Relaxed structures: C2/c Y2MoO6(100) on P-4m2 Ga2AsP(001) [zincblende (100)]

1 cell of Y2MoO6(100) on 4 of Ga2AsP(001), with [001] along [110]; the film is strained by +3.7% and +0.8% in the plane and −1.4% along its normal. The learned potential PET-MAD placed the film on the substrate, for up to three pairs of terminations. DFT then relaxed up to 6 Å on each side of the interface, with the rest of the substrate held and the rest of the film rigid, and the same atoms of each slab alone.

The interface (16 As, 32 Ga, 12 Mo, 72 O, 16 P and 24 Y atoms), relaxed in r2SCAN+rVV10:
172
Lattice="3.9122 3.9122 0 -7.8245 7.8245 0 0 0 57.6" pbc="T T F"
Ga -0.003 5.868 6.531
Ga -3.915 9.78 6.531
P -1.734 1.958 6.646
P 1.727 1.96 6.648
P -5.646 5.87 6.646
P -2.185 5.872 6.648
Ga -1.958 3.914 8.074
Ga 1.952 3.914 8.077
Ga -5.87 7.826 8.074
Ga -1.961 7.826 8.077
As -0.003 0.003 9.537
As -3.915 3.915 9.537
As -0.002 3.91 9.538
As -3.914 7.822 9.538
Ga 0 1.956 10.962
Ga -3.912 5.868 10.962
Ga 0 5.868 10.962
Ga -3.912 9.781 10.962
P -1.956 1.956 12.303
P 1.956 1.956 12.303
P -5.868 5.868 12.303
P -1.956 5.868 12.303
Ga -1.956 3.912 13.645
Ga 1.956 3.912 13.645
Ga -5.868 7.824 13.645
Ga -1.956 7.824 13.645
As 0 0 15.084
As -3.912 3.912 15.084
As 0 3.912 15.084
As -3.912 7.824 15.084
Ga 0 1.956 16.523
Ga -3.912 5.868 16.523
Ga 0 5.868 16.523
Ga -3.912 9.781 16.523
P -1.956 1.956 17.864
P 1.956 1.956 17.864
P -5.868 5.868 17.864
P -1.956 5.868 17.864
Ga -1.956 3.912 19.206
Ga 1.956 3.912 19.206
Ga -5.868 7.824 19.206
Ga -1.956 7.824 19.206
As 0 0 20.645
As -3.912 3.912 20.645
As 0 3.912 20.645
As -3.912 7.824 20.645
Ga -0.08 1.965 22.07
Ga -3.844 5.862 22.076
Ga 0.006 5.871 22.121
Ga -3.924 9.777 22.073
P 1.877 1.996 23.329
P -5.814 5.817 23.33
P -1.981 1.99 23.521
P -1.922 5.846 23.512
Ga -5.918 7.814 24.549
Ga 1.934 3.876 24.782
Ga -1.956 7.857 24.793
Ga -1.967 3.932 24.967
As -4.031 8.297 25.993
As -3.867 11.281 26.046
As 0.066 4.045 26.528
As -0.028 7.714 26.522
Ga -3.897 6.157 26.803
Ga -0.088 1.702 26.871
O -6.12 8.184 28.529
O -0.8 1.202 28.638
O -3.114 6.507 28.572
O -3.115 9.223 28.601
Y 1.039 4.527 29.625
Y -2.909 4.473 29.67
Mo -2.964 7.977 29.731
Mo 0.609 0.654 29.801
O -1.296 8.313 30.428
O 1.137 2.251 30.486
O -0.912 4.287 30.575
O 0.826 6.444 30.63
O -6.834 7.065 30.913
O -4.283 8.375 30.91
O 2.719 4.442 31.016
O -2.963 6.095 31.084
Y -1.147 2.587 32.134
Y -4.902 6.334 32.093
Y -0.925 6.255 32.11
Y -4.94 10.342 32.114
O 0.885 2.664 33.187
O -0.828 8.279 33.184
O -5.507 8.251 33.32
O -3.047 9.719 33.32
O -1.223 4.508 33.468
O 1.026 6.176 33.476
O 3.303 4.366 33.666
O -3.039 6.801 33.677
Mo -2.659 8.384 34.449
Mo -6.842 8.634 34.447
Y -3.031 4.189 34.68
Y 0.709 4.368 34.679
O 1.4 2.164 35.601
O -1.289 8.781 35.608
O -6.743 7.347 35.697
O -3.955 8.484 35.697
O -1.087 3.522 36.128
O 0.041 6.304 36.125
O 2.507 4.797 36.217
O -2.622 6.006 36.216
Y -4.797 6.684 37.142
Y -4.626 10.418 37.145
Mo -0.984 2.235 37.38
Mo -1.254 6.405 37.37
O 0.608 2.637 38.145
O -0.851 7.979 38.158
O -4.958 8.616 38.323
O -2.69 10.254 38.322
O -2.299 2.622 38.525
O -0.856 5.107 38.527
O 3.037 4.305 38.618
O -3.097 6.509 38.621
Y 1.106 4.421 39.728
Y -2.983 4.584 39.731
Y -6.671 8.281 39.729
Y -3.024 8.545 39.732
O 1.214 2.492 40.84
O -0.996 8.619 40.839
O -1.022 3.9 40.937
O 0.423 6.378 40.938
O -4.74 8.213 41.139
O -3.098 10.487 41.14
O 2.883 4.938 41.305
O -2.479 6.372 41.313
Mo -0.619 2.599 42.088
Mo -0.889 6.762 42.085
Y -5.076 6.408 42.317
Y -4.903 10.142 42.318
O 0.751 2.997 43.246
O -0.472 8.117 43.24
O -1.914 2.699 43.335
O -0.79 5.475 43.336
O -5.743 8.344 43.763
O -2.959 9.475 43.766
O 3.331 4.135 43.854
O -3.277 6.837 43.855
Y -2.586 4.634 44.783
Y 1.156 4.812 44.78
Mo -2.856 8.187 45.018
Mo -7.038 8.445 45.008
O 1.189 2.194 45.796
O -1.264 8.589 45.783
O -0.665 4.488 45.98
O 1.009 6.73 45.983
O -6.629 7.128 46.15
O -4.173 8.595 46.161
O 2.876 4.637 46.278
O -2.748 6.37 46.273
Y -0.945 2.746 47.348
Y -0.732 6.447 47.349
Y -4.734 6.561 47.401
Y -4.746 10.485 47.408
O 1.102 2.929 48.272
O -4.466 4.586 48.271
O -5.365 8.497 48.661
O -2.808 9.858 48.662
O -0.936 4.721 48.9
O 1.239 6.457 48.9
O -0.537 0.598 49.101
O -2.881 6.857 49.096
Y 1.089 4.412 49.693
Y -2.981 4.57 49.691
Mo -2.539 8.505 49.881
Mo -6.713 8.765 49.884
O 1.029 2.432 50.879
O -1.047 8.425 50.877
O -6.553 7.535 51.026
O -3.772 8.662 51.02

The strained slab of C2/c Y2MoO6(100) alone (12 Mo, 72 O and 24 Y atoms), relaxed in r2SCAN+rVV10:
108
Lattice="3.9122 3.9122 0 -7.8245 7.8245 0 0 0 35.84" pbc="T T F"
O -5.958 8.143 6.641
O -3.189 9.287 6.639
O 3.062 4.508 6.801
O -2.911 6.57 6.801
Mo -3.002 8.066 7.787
Mo -7.18 8.329 7.789
Y 1.097 4.453 7.982
Y -2.965 4.604 7.981
O 1.001 2.155 8.563
O -1.351 8.423 8.56
O -0.947 4.301 8.772
O 0.794 6.472 8.77
O -6.914 6.974 9.003
O -4.355 8.332 9.003
O 2.583 4.427 9.406
O -2.99 6.091 9.405
Y -4.987 6.34 10.243
Y -1.153 2.571 10.318
Y -0.935 6.264 10.318
Y -4.992 10.257 10.251
O 0.867 2.636 11.376
O -0.863 8.29 11.373
O -5.545 8.222 11.488
O -3.1 9.698 11.492
O -1.226 4.514 11.675
O 1.008 6.191 11.673
O 3.282 4.361 11.93
O -3.044 6.798 11.926
Mo -2.675 8.387 12.643
Mo -6.858 8.638 12.64
Y -3.047 4.193 12.873
Y 0.693 4.371 12.872
O 1.384 2.168 13.795
O -1.305 8.785 13.801
O -6.759 7.351 13.891
O -3.971 8.487 13.89
O -1.103 3.526 14.321
O 0.025 6.308 14.319
O 2.492 4.8 14.41
O -2.638 6.01 14.409
Y -4.812 6.687 15.335
Y -4.642 10.422 15.338
Mo -1 2.238 15.573
Mo -1.27 6.408 15.563
O 0.592 2.64 16.338
O -0.867 7.982 16.351
O -4.974 8.62 16.516
O -2.706 10.258 16.515
O -2.315 2.626 16.718
O -0.872 5.111 16.72
O 3.021 4.308 16.811
O -3.113 6.512 16.814
Y 1.09 4.425 17.921
Y -2.999 4.588 17.924
Y -6.686 8.284 17.922
Y -3.04 8.548 17.925
O 1.198 2.495 19.033
O -1.011 8.622 19.032
O -1.038 3.904 19.13
O 0.407 6.381 19.131
O -4.756 8.216 19.332
O -3.114 10.491 19.333
O 2.867 4.942 19.498
O -2.495 6.375 19.506
Mo -0.635 2.603 20.281
Mo -0.905 6.766 20.279
Y -5.092 6.411 20.51
Y -4.919 10.145 20.511
O 0.736 3.001 21.44
O -0.488 8.12 21.433
O -1.93 2.703 21.529
O -0.806 5.479 21.529
O 3.315 4.138 22.047
O -3.293 6.841 22.048
O -5.759 8.348 21.957
O -2.975 9.478 21.959
Y -2.601 4.638 22.976
Y 1.14 4.815 22.974
Mo -2.872 8.191 23.212
Mo -7.054 8.449 23.201
O 1.173 2.198 23.989
O -1.28 8.593 23.976
O -0.68 4.492 24.173
O 0.993 6.733 24.176
O -6.645 7.132 24.344
O -4.189 8.599 24.354
O 2.86 4.641 24.471
O -2.764 6.373 24.466
Y -0.961 2.75 25.542
Y -0.748 6.45 25.543
Y -4.75 6.565 25.594
Y -4.762 10.488 25.601
O 1.086 2.932 26.466
O -4.482 4.59 26.464
O -5.381 8.5 26.855
O -2.824 9.862 26.855
O -0.952 4.724 27.093
O 1.223 6.461 27.093
O -0.553 0.601 27.294
O -2.897 6.861 27.289
Y 1.073 4.416 27.886
Y -2.996 4.574 27.884
Mo -2.555 8.508 28.074
Mo -6.729 8.768 28.078
O 1.013 2.436 29.072
O -1.063 8.429 29.07
O -6.569 7.538 29.219
O -3.788 8.666 29.213

The interface (16 As, 32 Ga, 12 Mo, 72 O, 16 P and 24 Y atoms), relaxed in r2SCAN+rVV10:
172
Lattice="3.9122 3.9122 0 -7.8245 7.8245 0 0 0 57.6" pbc="T T F"
Ga -1.956 3.915 6.668
Ga -5.868 7.827 6.668
As 0.32 3.918 6.782
As 3.59 3.916 6.787
As -3.592 7.83 6.782
As -0.322 7.828 6.787
Ga -0.001 1.961 8.31
Ga -3.913 5.873 8.31
Ga 0.001 5.872 8.313
Ga -3.911 9.784 8.313
P -1.954 1.963 9.687
P -5.866 5.875 9.687
P -1.957 5.862 9.687
P -5.869 9.774 9.687
Ga -1.956 3.912 11.018
Ga 1.956 3.912 11.018
Ga -5.868 7.824 11.018
Ga -1.956 7.824 11.018
As 0 0 12.457
As -3.912 3.912 12.457
As 0 3.912 12.457
As -3.912 7.824 12.457
Ga 0 1.956 13.896
Ga -3.912 5.868 13.896
Ga 0 5.868 13.896
Ga -3.912 9.781 13.896
P -1.956 1.956 15.237
P 1.956 1.956 15.237
P -5.868 5.868 15.237
P -1.956 5.868 15.237
Ga -1.956 3.912 16.579
Ga 1.956 3.912 16.579
Ga -5.868 7.824 16.579
Ga -1.956 7.824 16.579
As 0 0 18.018
As -3.912 3.912 18.018
As 0 3.912 18.018
As -3.912 7.824 18.018
Ga 0 1.956 19.457
Ga -3.912 5.868 19.457
Ga 0 5.868 19.457
Ga -3.912 9.781 19.457
P -1.956 1.956 20.799
P 1.956 1.956 20.799
P -5.868 5.868 20.799
P -1.956 5.868 20.799
Ga -1.969 3.916 22.146
Ga 1.958 3.914 22.127
Ga -5.826 7.82 22.15
Ga -1.969 7.822 22.152
As -0.006 3.965 23.539
As -7.804 7.83 23.522
As -3.881 7.781 23.648
As -0.022 7.808 23.604
Ga -0.004 1.99 24.915
Ga -3.967 9.826 25
Ga -3.985 5.779 25.123
Ga 0.015 5.864 25.072
P -1.909 2.18 26.321
P -5.913 9.587 26.268
P -5.881 6.036 26.548
P -1.94 5.648 26.61
Ga 1.99 3.903 26.962
Ga -2.466 7.808 26.977
O -3.813 7.711 28.404
O 0.136 1.286 28.463
O -4.394 10.369 28.524
O 1.482 4.438 28.763
Y -4.338 5.601 29.433
Y -0.531 5.427 29.469
Mo -4.271 9.079 29.62
Mo -1.016 1.384 29.695
O -0.754 3.119 30.292
O -0.649 7.497 30.301
O -2.686 9.473 30.42
O -2.421 5.357 30.485
O -5.719 9.41 30.701
O -4.403 7.215 30.847
O 3.459 4.151 30.955
O 1.061 5.429 30.975
Y 1.348 3.46 31.944
Y -2.609 3.58 31.919
Y -2.338 7.255 31.945
Y -6.29 7.351 31.986
O -0.592 3.626 33.046
O -2.278 9.273 33.06
O 0.879 1.425 33.187
O -4.532 10.687 33.187
O -2.677 5.511 33.322
O -0.435 7.165 33.298
O 1.866 5.323 33.542
O -4.485 7.771 33.518
Mo -0.468 1.811 34.3
Mo -4.13 9.365 34.298
Y -4.484 5.178 34.53
Y -0.75 5.351 34.531
O -0.368 0.515 35.548
O -0.071 3.181 35.459
O -5.417 9.464 35.549
O -2.775 9.782 35.452
O -2.548 4.511 35.976
O -1.418 7.295 35.979
O 1.067 5.76 36.067
O -4.055 6.977 36.068
Y 1.744 3.585 36.993
Y -6.258 7.669 36.996
Mo -2.447 3.216 37.221
Mo -2.705 7.398 37.231
O -0.873 3.619 38.009
O -2.303 8.99 37.996
O 1.402 1.78 38.173
O -4.148 11.248 38.174
O -2.317 6.083 38.376
O 0.168 7.526 38.378
O 1.569 5.285 38.472
O -4.547 7.506 38.469
Y -0.307 1.446 39.583
Y -0.356 5.399 39.582
Y -4.431 5.576 39.579
Y -4.483 9.536 39.58
O -0.233 3.474 40.69
O -2.448 9.597 40.691
O -2.474 4.893 40.789
O -1.04 7.36 40.788
O 3.273 3.642 40.99
O -6.189 9.196 40.991
O 1.432 5.903 41.164
O -3.914 7.352 41.156
Mo -2.09 3.581 41.937
Mo -2.34 7.763 41.939
Y 1.468 3.306 42.168
Y -6.535 7.391 42.169
O -0.735 3.998 43.091
O -1.943 9.133 43.098
O -3.377 3.68 43.187
O -2.24 6.468 43.186
O 0.623 1.511 43.617
O -4.42 10.464 43.615
O 1.897 5.106 43.706
O -4.717 7.801 43.705
Y -4.04 5.626 44.631
Y -0.306 5.797 44.634
Mo -0.665 1.613 44.869
Mo -4.319 9.169 44.859
O -0.263 3.206 45.634
O -2.745 9.571 45.647
O -2.122 5.479 45.834
O -0.452 7.718 45.831
O -0.257 0.297 46.012
O -5.636 9.578 46.002
O 1.43 5.634 46.124
O -4.215 7.346 46.129
Y -2.405 3.738 47.201
Y -2.193 7.437 47.2
Y 1.622 3.648 47.252
Y -6.191 7.548 47.259
O -0.353 3.916 48.122
O -2.011 9.484 48.123
O 1.007 1.662 48.513
O -4.267 10.842 48.513
O -2.395 5.709 48.751
O -0.219 7.446 48.751
O 1.918 5.501 48.947
O -4.342 7.845 48.952
Y -0.369 5.402 49.542
Y -4.44 5.559 49.544
Mo -0.347 1.931 49.732
Mo -3.999 9.493 49.736
O -0.427 3.422 50.728
O -2.507 9.411 50.73
O -0.19 0.698 50.871
O -5.229 9.653 50.877
